Relaxed surfaces of Hf2Mo2C3 (R-3m)

Miller indices refer to the conventional cell with roughly a = 3.2 Å, c = 29.7 Å. A slab's termination, or an adsorbate's site, needn't be the most stable one. Unless it was free, the lattice is the bulk crystal's, which may come from another functional.

A (10-17) slab (12 C, 8 Hf and 8 Mo atoms), relaxed in RPBE:
28
Lattice="3.1879 0 0 -1.594 11.9919 0 0 0 22.4562" pbc="T T F"
C 1.594 3.036 7.577
Hf 0 1.407 7.69
C 0 11.661 7.662
Hf 0 4.654 7.767
C 1.594 6.447 7.759
Mo 1.595 10.354 7.955
Mo -0.002 7.774 8.119
C 0.001 1.269 9.932
Mo 0.001 11.849 9.939
Hf 1.594 2.927 9.978
C 0 4.564 9.994
Hf 1.594 6.179 10.154
C 0 7.867 10.154
Mo 1.593 9.315 10.319
Mo 0.001 1.321 12.138
C 1.594 2.769 12.302
Hf 0 4.457 12.302
C 1.594 6.072 12.462
Hf 0 7.709 12.478
C 1.593 9.367 12.524
Mo -0.001 10.779 12.517
Mo 1.595 2.862 14.337
Mo -0.001 0.282 14.501
C 0 4.19 14.697
Hf 1.594 5.983 14.689
Hf 1.594 9.229 14.766
C 0 10.967 14.794
C 0 7.6 14.879

A (10-17) slab with CO added as an adsorbate (25 C, 16 Hf, 16 Mo and 1 O atoms), relaxed in RPBE with the first 28 atoms held:
58
Lattice="6.3758 0 0 -1.594 11.9919 0 0 0 22.4562" pbc="T T F"
C 1.594 3.036 6.327
C 4.782 3.036 6.327
Hf 0 1.407 6.44
Hf 3.188 1.407 6.44
C 0 11.661 6.412
C 3.188 11.661 6.412
Hf 0 4.654 6.517
Hf 3.188 4.654 6.517
C 1.594 6.447 6.509
C 4.782 6.447 6.509
Mo 1.595 10.354 6.705
Mo 4.783 10.354 6.705
Mo -0.002 7.774 6.869
Mo 3.186 7.774 6.869
C 0.001 1.269 8.682
C 3.188 1.269 8.682
Hf 1.594 2.927 8.728
Hf 4.782 2.927 8.728
C 0 4.564 8.744
C 3.188 4.564 8.744
Mo 0.001 11.849 8.689
Mo 3.189 11.849 8.689
Hf 1.594 6.179 8.904
Hf 4.781 6.179 8.904
C 0 7.867 8.904
C 3.187 7.867 8.904
Mo 1.593 9.315 9.069
Mo 4.781 9.315 9.069
Mo 0.004 1.302 10.87
Mo 3.19 1.292 10.885
Hf 0 4.447 11.049
C 1.595 2.759 11.05
C 4.782 2.757 11.053
Hf 3.186 4.447 11.052
C 1.595 6.062 11.208
C 4.782 6.063 11.21
Hf -0.001 7.706 11.226
Hf 3.191 7.704 11.228
C 1.596 9.353 11.273
C 4.782 9.374 11.277
Mo 0.022 10.786 11.282
Mo 3.172 10.782 11.276
Mo 1.582 2.833 13.081
Mo 4.782 2.839 13.085
Mo 3.2 0.246 13.275
Mo 0.012 0.31 13.42
C -0.001 4.198 13.414
C 3.193 4.175 13.429
Hf 1.595 5.958 13.434
Hf 4.783 5.962 13.433
Hf 1.598 9.197 13.515
Hf 4.786 9.223 13.518
C 3.19 10.938 13.549
C 0.002 7.584 13.62
C 3.191 7.585 13.624
C 0.015 10.931 13.552
C 0.227 1.464 15.06
O 0.35 2.048 16.08

A (10-17) slab with CO added as an adsorbate (25 C, 16 Hf, 16 Mo and 1 O atoms), relaxed in RPBE with the first 28 atoms held:
58
Lattice="6.3758 0 0 -1.594 11.9919 0 0 0 22.4562" pbc="T T F"
C 1.594 3.036 6.327
C 4.782 3.036 6.327
Hf 0 1.407 6.44
Hf 3.188 1.407 6.44
C 0 11.661 6.412
C 3.188 11.661 6.412
Hf 0 4.654 6.517
Hf 3.188 4.654 6.517
C 1.594 6.447 6.509
C 4.782 6.447 6.509
Mo 1.595 10.354 6.705
Mo 4.783 10.354 6.705
Mo -0.002 7.774 6.869
Mo 3.186 7.774 6.869
C 0.001 1.269 8.682
C 3.188 1.269 8.682
Hf 1.594 2.927 8.728
Hf 4.782 2.927 8.728
C 0 4.564 8.744
C 3.188 4.564 8.744
Mo 0.001 11.849 8.689
Mo 3.189 11.849 8.689
Hf 1.594 6.179 8.904
Hf 4.781 6.179 8.904
C 0 7.867 8.904
C 3.187 7.867 8.904
Mo 1.593 9.315 9.069
Mo 4.781 9.315 9.069
Mo 0.035 1.326 10.894
Mo 3.153 1.326 10.896
C 1.593 2.76 11.024
C 4.782 2.768 11.064
Hf 0.009 4.445 11.055
Hf 3.179 4.446 11.053
C 1.594 6.068 11.212
C 4.782 6.074 11.209
Hf 0.001 7.707 11.228
Hf 3.188 7.708 11.226
C 1.601 9.368 11.276
C 4.778 9.37 11.276
Mo 0.004 10.785 11.275
Mo 3.19 10.797 11.288
Mo 4.778 2.889 13.095
Mo 1.594 2.829 13.178
Mo 0.01 0.25 13.282
Mo 3.185 0.252 13.28
C -0.02 4.211 13.446
C 3.208 4.209 13.444
Hf 1.593 5.969 13.441
Hf 4.783 5.983 13.428
Hf 1.6 9.212 13.519
Hf 4.78 9.215 13.519
C 0.002 10.91 13.517
C 0.002 7.591 13.623
C 3.188 7.588 13.622
C 3.187 10.943 13.568
C 1.517 1.672 14.836
O 1.463 1.151 15.908
